Relaxed structures: P-3m1 ZrSe2(0001) on P4mm BaTiO3(100)

6 cells of ZrSe2(0001) on 5 of BaTiO3(100), with [11-20] along [010]; the film is strained by +4.8% and +2.4% in the plane and −2.0% along its normal. The learned potential PET-MAD placed the film on the substrate, for up to three pairs of terminations. DFT then relaxed up to 6 Å on each side of the interface, with the rest of the substrate held and the rest of the film rigid, and the same atoms of each slab alone.

The interface (25 Ba, 75 O, 48 Se, 25 Ti and 24 Zr atoms), relaxed in r2SCAN+rVV10:
197
Lattice="3.9762 0 0 0 20.1895 0 0 0 56" pbc="T T F"
O 0.096 1.929 6.881
O 2.035 3.887 6.903
O 0.096 5.967 6.881
O 2.035 7.925 6.903
O 0.096 10.005 6.881
O 2.035 11.963 6.903
O 0.096 14.043 6.881
O 2.035 16.001 6.903
O 0.096 18.081 6.881
O 2.035 20.039 6.903
Ti 1.912 2.096 7.013
Ti 1.912 6.134 7.013
Ti 1.912 10.172 7.013
Ti 1.912 14.21 7.013
Ti 1.912 18.248 7.013
Ba 3.957 0.009 8.814
Ba 3.957 4.047 8.814
Ba 3.957 8.085 8.814
Ba 3.957 12.122 8.814
Ba 3.957 16.16 8.814
O 2.011 1.966 8.893
O 2.011 6.004 8.893
O 2.011 10.042 8.893
O 2.011 14.08 8.893
O 2.011 18.118 8.893
O 0.048 1.962 10.881
Ti 1.919 2.101 10.899
O 2.007 3.935 10.883
O 0.048 6 10.881
Ti 1.919 6.139 10.899
O 2.007 7.973 10.883
O 0.048 10.038 10.881
Ti 1.919 10.177 10.899
O 2.007 12.011 10.883
O 0.048 14.076 10.881
Ti 1.919 14.215 10.899
O 2.007 16.049 10.883
O 0.048 18.114 10.881
Ti 1.919 18.253 10.899
O 2.007 20.087 10.883
Ba 0 0.013 12.867
O 1.988 1.974 12.867
Ba 0 4.051 12.867
O 1.988 6.012 12.867
Ba 0 8.088 12.867
O 1.988 10.05 12.867
Ba 0 12.126 12.867
O 1.988 14.088 12.867
Ba 0 16.164 12.867
O 1.988 18.126 12.867
O 0 1.974 14.855
Ti 1.988 2.087 14.855
O 1.988 3.953 14.855
O 0 6.012 14.855
Ti 1.988 6.125 14.855
O 1.988 7.991 14.855
O 0 10.05 14.855
Ti 1.988 10.163 14.855
O 1.988 12.029 14.855
O 0 14.088 14.855
Ti 1.988 14.201 14.855
O 1.988 16.067 14.855
O 0 18.126 14.855
Ti 1.988 18.239 14.855
O 1.988 20.105 14.855
Ba 0 0.013 16.843
O 1.988 1.974 16.843
Ba 0 4.051 16.843
O 1.988 6.012 16.843
Ba 0 8.088 16.843
O 1.988 10.05 16.843
Ba 0 12.126 16.843
O 1.988 14.088 16.843
Ba 0 16.164 16.843
O 1.988 18.126 16.843
O 0 1.974 18.831
Ti 1.988 2.087 18.831
O 1.988 3.953 18.831
O 0 6.012 18.831
Ti 1.988 6.125 18.831
O 1.988 7.991 18.831
O 0 10.05 18.831
Ti 1.988 10.163 18.831
O 1.988 12.029 18.831
O 0 14.088 18.831
Ti 1.988 14.201 18.831
O 1.988 16.067 18.831
O 0 18.126 18.831
Ti 1.988 18.239 18.831
O 1.988 20.105 18.831
Ba 3.975 0.015 20.812
O 1.987 1.974 20.783
Ba 0 4.041 20.812
O 1.989 6.006 20.778
Ba 3.975 8.088 20.808
O 1.991 10.052 20.778
Ba 3.975 12.123 20.812
O 1.987 14.084 20.776
Ba 0 16.158 20.808
O 1.99 18.129 20.78
O 3.972 1.984 22.838
O 1.987 3.971 22.841
O 0 6.014 22.815
O 1.989 8.008 22.821
O 0.006 10.065 22.822
O 1.988 12.052 22.837
O 3.972 14.093 22.824
O 1.988 16.085 22.821
O 0.004 18.148 22.814
O 1.987 20.133 22.84
Ti 1.994 2.069 22.884
Ti 1.988 6.101 22.859
Ti 1.974 10.154 22.875
Ti 1.995 14.177 22.874
Ti 1.98 18.233 22.861
O 1.985 1.973 24.743
O 1.988 6.016 24.72
Ba 0 8.083 24.715
O 1.991 10.049 24.729
O 1.985 14.089 24.729
Ba 0.001 16.174 24.711
O 1.99 18.121 24.719
Ba 0.001 0.018 24.775
Ba 0.002 4.057 24.768
Ba 3.975 12.131 24.78
Se 3.94 2.076 27.956
Se 1.952 5.44 27.996
Se 1.954 12.154 28.046
Se 1.952 18.883 27.971
Se 3.94 8.808 28.064
Se 3.939 15.493 28.062
Zr 1.952 0.962 29.488
Zr 3.94 4.315 29.517
Zr 3.939 17.808 29.521
Zr 1.952 7.66 29.564
Zr 3.941 11.048 29.587
Zr 1.952 14.415 29.585
Se 1.952 3.2 31.008
Se 3.94 6.554 31.047
Se 1.952 16.709 31.026
Se 3.94 20.067 30.998
Se 1.953 9.93 31.064
Se 3.94 13.312 31.074
Se 3.942 2.115 34.094
Se 1.954 5.479 34.094
Se 3.942 8.844 34.094
Se 1.954 12.209 34.094
Se 3.942 15.574 34.094
Se 1.954 18.939 34.094
Zr 1.956 1.006 35.603
Zr 3.944 4.371 35.603
Zr 1.956 7.736 35.603
Zr 3.944 11.101 35.603
Zr 1.956 14.466 35.603
Zr 3.944 17.831 35.603
Se 1.954 3.258 37.11
Se 3.942 6.623 37.11
Se 1.954 9.987 37.11
Se 3.942 13.352 37.11
Se 1.954 16.717 37.11
Se 3.942 20.082 37.11
Se 3.942 2.115 40.162
Se 1.954 5.479 40.162
Se 3.942 8.844 40.162
Se 1.954 12.209 40.162
Se 3.942 15.574 40.162
Se 1.954 18.939 40.162
Zr 1.956 1.006 41.671
Zr 3.944 4.371 41.671
Zr 1.956 7.736 41.671
Zr 3.944 11.101 41.671
Zr 1.956 14.466 41.671
Zr 3.944 17.831 41.671
Se 1.954 3.258 43.177
Se 3.942 6.623 43.177
Se 1.954 9.987 43.177
Se 3.942 13.352 43.177
Se 1.954 16.717 43.177
Se 3.942 20.082 43.177
Se 3.936 2.155 46.196
Se 1.948 5.52 46.196
Se 3.936 8.885 46.196
Se 1.948 12.25 46.196
Se 3.936 15.615 46.196
Se 1.948 18.98 46.196
Zr 1.946 1.04 47.692
Zr 3.934 4.405 47.692
Zr 1.946 7.77 47.692
Zr 3.934 11.135 47.692
Zr 1.946 14.5 47.692
Zr 3.934 17.865 47.692
Se 1.946 3.297 49.19
Se 3.934 6.662 49.19
Se 1.946 10.027 49.19
Se 3.934 13.392 49.19
Se 1.946 16.757 49.19
Se 3.934 20.122 49.19

The strained slab of P-3m1 ZrSe2(0001) alone (48 Se and 24 Zr atoms), relaxed in r2SCAN+rVV10:
72
Lattice="3.9762 0 0 0 20.1895 0 0 0 34.56" pbc="T T F"
Se 3.949 2.065 6.726
Se 1.961 5.43 6.726
Se 3.949 8.795 6.726
Se 1.961 12.16 6.726
Se 3.949 15.525 6.726
Se 1.961 18.89 6.726
Zr 1.96 0.951 8.226
Zr 3.948 4.316 8.226
Zr 1.96 7.681 8.226
Zr 3.948 11.046 8.226
Zr 1.96 14.411 8.226
Zr 3.948 17.776 8.226
Se 1.961 3.209 9.721
Se 3.949 6.574 9.721
Se 1.961 9.939 9.721
Se 3.949 13.304 9.721
Se 1.961 16.669 9.721
Se 3.949 20.034 9.721
Se 3.951 2.099 12.738
Se 1.963 5.464 12.738
Se 3.951 8.829 12.738
Se 1.963 12.194 12.738
Se 3.951 15.559 12.738
Se 1.963 18.924 12.738
Zr 1.964 0.991 14.247
Zr 3.953 4.356 14.247
Zr 1.964 7.721 14.247
Zr 3.953 11.086 14.247
Zr 1.964 14.451 14.247
Zr 3.953 17.815 14.247
Se 1.962 3.242 15.754
Se 3.95 6.607 15.754
Se 1.962 9.972 15.754
Se 3.95 13.337 15.754
Se 1.962 16.702 15.754
Se 3.95 20.067 15.754
Se 3.951 2.099 18.805
Se 1.963 5.464 18.805
Se 3.951 8.829 18.805
Se 1.963 12.194 18.805
Se 3.951 15.559 18.805
Se 1.963 18.924 18.805
Zr 1.964 0.991 20.315
Zr 3.953 4.356 20.315
Zr 1.964 7.721 20.315
Zr 3.953 11.086 20.315
Zr 1.964 14.451 20.315
Zr 3.953 17.815 20.315
Se 1.962 3.242 21.821
Se 3.95 6.607 21.821
Se 1.962 9.972 21.821
Se 3.95 13.337 21.821
Se 1.962 16.702 21.821
Se 3.95 20.067 21.821
Se 3.944 2.14 24.839
Se 1.956 5.505 24.839
Se 3.944 8.87 24.839
Se 1.956 12.235 24.839
Se 3.944 15.6 24.839
Se 1.956 18.965 24.839
Zr 1.954 1.025 26.336
Zr 3.942 4.39 26.336
Zr 1.954 7.755 26.336
Zr 3.942 11.12 26.336
Zr 1.954 14.484 26.336
Zr 3.942 17.849 26.336
Se 1.955 3.282 27.833
Se 3.943 6.647 27.833
Se 1.955 10.012 27.833
Se 3.943 13.377 27.833
Se 1.955 16.742 27.833
Se 3.943 20.107 27.833

The interface (25 Ba, 75 O, 48 Se, 25 Ti and 24 Zr atoms), relaxed in r2SCAN+rVV10:
197
Lattice="3.9762 0 0 0 20.1895 0 0 0 56" pbc="T T F"
Ba 0.01 0.02 7.106
O 1.981 1.968 7.061
Ba 0.01 4.058 7.106
O 1.981 6.006 7.061
Ba 0.01 8.096 7.106
O 1.981 10.044 7.061
Ba 0.01 12.134 7.106
O 1.981 14.082 7.061
Ba 0.01 16.172 7.106
O 1.981 18.119 7.061
O 3.968 1.98 8.972
Ti 2.004 2.074 8.954
O 1.986 3.969 8.964
O 3.968 6.018 8.972
Ti 2.004 6.112 8.954
O 1.986 8.007 8.964
O 3.968 10.056 8.972
Ti 2.004 10.15 8.954
O 1.986 12.045 8.964
O 3.968 14.093 8.972
Ti 2.004 14.188 8.954
O 1.986 16.083 8.964
O 3.968 18.131 8.972
Ti 2.004 18.226 8.954
O 1.986 20.12 8.964
Ba 0.004 0.014 11.012
O 1.986 1.972 11.001
Ba 0.004 4.052 11.012
O 1.986 6.01 11.001
Ba 0.004 8.089 11.012
O 1.986 10.048 11.001
Ba 0.004 12.127 11.012
O 1.986 14.086 11.001
Ba 0.004 16.165 11.012
O 1.986 18.124 11.001
O 0 1.974 12.972
Ti 1.988 2.087 12.972
O 1.988 3.953 12.972
O 0 6.012 12.972
Ti 1.988 6.125 12.972
O 1.988 7.991 12.972
O 0 10.05 12.972
Ti 1.988 10.163 12.972
O 1.988 12.029 12.972
O 0 14.088 12.972
Ti 1.988 14.201 12.972
O 1.988 16.067 12.972
O 0 18.126 12.972
Ti 1.988 18.239 12.972
O 1.988 20.105 12.972
Ba 0 0.013 14.96
O 1.988 1.974 14.96
Ba 0 4.051 14.96
O 1.988 6.012 14.96
Ba 0 8.088 14.96
O 1.988 10.05 14.96
Ba 0 12.126 14.96
O 1.988 14.088 14.96
Ba 0 16.164 14.96
O 1.988 18.126 14.96
O 0 1.974 16.948
Ti 1.988 2.087 16.948
O 1.988 3.953 16.948
O 0 6.012 16.948
Ti 1.988 6.125 16.948
O 1.988 7.991 16.948
O 0 10.05 16.948
Ti 1.988 10.163 16.948
O 1.988 12.029 16.948
O 0 14.088 16.948
Ti 1.988 14.201 16.948
O 1.988 16.067 16.948
O 0 18.126 16.948
Ti 1.988 18.239 16.948
O 1.988 20.105 16.948
Ba 0 0.013 18.936
O 1.988 1.974 18.936
Ba 0 4.051 18.936
O 1.988 6.012 18.936
Ba 0 8.088 18.936
O 1.988 10.05 18.936
Ba 0 12.126 18.936
O 1.988 14.088 18.936
Ba 0 16.164 18.936
O 1.988 18.126 18.936
O 3.944 1.964 20.921
Ti 2.041 2.098 20.912
O 1.974 3.934 20.914
O 3.937 6.011 20.907
Ti 2.048 6.144 20.898
O 1.975 7.986 20.919
O 3.943 10.049 20.927
Ti 2.055 10.175 20.915
O 1.992 12.016 20.926
O 0.041 14.074 20.926
Ti 1.924 14.204 20.904
O 2 16.042 20.922
O 0.035 18.122 20.914
Ti 1.921 18.263 20.902
O 1.984 20.096 20.917
O 2.001 1.97 22.927
O 1.983 5.988 22.879
O 2.001 10.047 22.936
O 2.013 14.066 22.927
O 2.006 18.132 22.897
Ba 3.962 0.028 23.001
Ba 3.968 4.029 22.964
Ba 3.974 8.087 22.994
Ba 0 12.113 23.015
Ba 3.957 16.161 22.966
Ti 1.903 6.104 24.748
Ti 1.91 2.122 24.837
O 0.054 5.964 24.818
Ti 1.923 10.166 24.83
Ti 1.919 14.232 24.794
O 2.024 16.029 24.841
Ti 1.911 18.247 24.768
O 0.101 1.951 24.919
O 2.026 3.922 24.892
O 2.022 7.893 24.865
O 0.1 9.999 24.941
O 2.045 11.959 24.927
O 0.093 14.065 24.931
O 0.071 18.073 24.864
O 2.03 20.035 24.904
Se 2.408 2.153 27.786
Se 0.451 5.548 27.806
Se 2.413 8.983 27.783
Se 0.423 12.296 27.875
Se 2.43 15.61 27.901
Se 0.44 18.964 27.861
Zr 0.441 1.037 29.308
Zr 2.424 4.454 29.294
Zr 0.437 7.838 29.271
Zr 2.416 11.197 29.368
Zr 0.44 14.511 29.404
Zr 2.419 17.872 29.381
Se 0.437 3.32 30.788
Se 2.422 6.719 30.767
Se 0.428 10.031 30.846
Se 2.422 20.169 30.831
Se 2.423 13.406 30.913
Se 0.436 16.784 30.893
Se 2.433 2.216 33.9
Se 0.445 5.581 33.9
Se 2.433 8.945 33.9
Se 0.445 12.31 33.9
Se 2.433 15.675 33.9
Se 0.445 19.04 33.9
Zr 0.446 1.107 35.41
Zr 2.434 4.472 35.41
Zr 0.446 7.837 35.41
Zr 2.434 11.202 35.41
Zr 0.446 14.567 35.41
Zr 2.434 17.932 35.41
Se 0.444 3.359 36.916
Se 2.432 6.724 36.916
Se 0.444 10.088 36.916
Se 2.432 13.453 36.916
Se 0.444 16.818 36.916
Se 2.432 20.183 36.916
Se 2.433 2.216 39.968
Se 0.445 5.581 39.968
Se 2.433 8.945 39.968
Se 0.445 12.31 39.968
Se 2.433 15.675 39.968
Se 0.445 19.04 39.968
Zr 0.446 1.107 41.477
Zr 2.434 4.472 41.477
Zr 0.446 7.837 41.477
Zr 2.434 11.202 41.477
Zr 0.446 14.567 41.477
Zr 2.434 17.932 41.477
Se 0.444 3.359 42.984
Se 2.432 6.724 42.984
Se 0.444 10.088 42.984
Se 2.432 13.453 42.984
Se 0.444 16.818 42.984
Se 2.432 20.183 42.984
Se 2.426 2.257 46.002
Se 0.438 5.622 46.002
Se 2.426 8.986 46.002
Se 0.438 12.351 46.002
Se 2.426 15.716 46.002
Se 0.438 19.081 46.002
Zr 0.436 1.141 47.499
Zr 2.424 4.506 47.499
Zr 0.436 7.871 47.499
Zr 2.424 11.236 47.499
Zr 0.436 14.601 47.499
Zr 2.424 17.966 47.499
Se 2.425 0.034 48.996
Se 0.436 3.398 48.996
Se 2.425 6.763 48.996
Se 0.436 10.128 48.996
Se 2.425 13.493 48.996
Se 0.436 16.858 48.996
